Relaxed structures from a DFT study of a free-standing (101) film of 4 cation layers cut from tetragonal (P42/nmc) HfO2; indexed on a 3.6 × 3.6 × 5.2 Å cell, bare

They can include metastable forms, forms that only their symmetry keeps from distorting, and reference structures, such as a clean host or a free molecule. Many lattices were held, and may come from another functional. Learned potentials proposed many of the starting structures, and made any amorphous part.

A film (16 Hf and 32 O atoms), relaxed in r2SCAN+rVV10:
48
Lattice="7.1306 0 0 3.5653 6.2695 0 0 0 24.4" pbc="T T F"
O 3.569 0.257 6.999
O 7.134 0.257 6.999
O 5.356 3.681 7.179
O 8.921 3.681 7.179
Hf 3.573 4.627 7.814
Hf 7.138 4.627 7.814
Hf 1.793 1.404 7.916
Hf 5.358 1.404 7.916
O 3.574 2.311 8.493
O 7.14 2.311 8.493
O 5.353 5.791 8.718
O 8.919 5.791 8.718
O 3.572 4.43 9.884
O 7.137 4.43 9.884
O 1.792 1.637 10.11
O 5.357 1.637 10.11
Hf 3.574 2.539 10.707
Hf 7.14 2.539 10.707
Hf 5.356 5.624 10.772
Hf 8.922 5.624 10.772
O 3.573 0.256 11.345
O 7.139 0.256 11.345
O 5.355 3.733 11.594
O 8.92 3.733 11.594
O 3.573 2.364 12.807
O 7.138 2.364 12.807
O 5.356 5.841 13.056
O 8.921 5.841 13.056
Hf 3.573 0.472 13.63
Hf 7.138 0.472 13.63
Hf 5.356 3.557 13.694
Hf 8.921 3.557 13.694
O 3.573 4.46 14.291
O 7.139 4.46 14.291
O 1.79 1.666 14.517
O 5.355 1.665 14.517
O 3.573 0.306 15.684
O 7.138 0.305 15.684
O 5.356 3.785 15.907
O 8.921 3.785 15.908
Hf 3.573 4.692 16.485
Hf 7.139 4.692 16.485
Hf 1.79 1.469 16.587
Hf 5.355 1.469 16.587
O 3.573 2.416 17.222
O 7.138 2.416 17.222
O 5.355 5.838 17.401
O 8.92 5.838 17.401
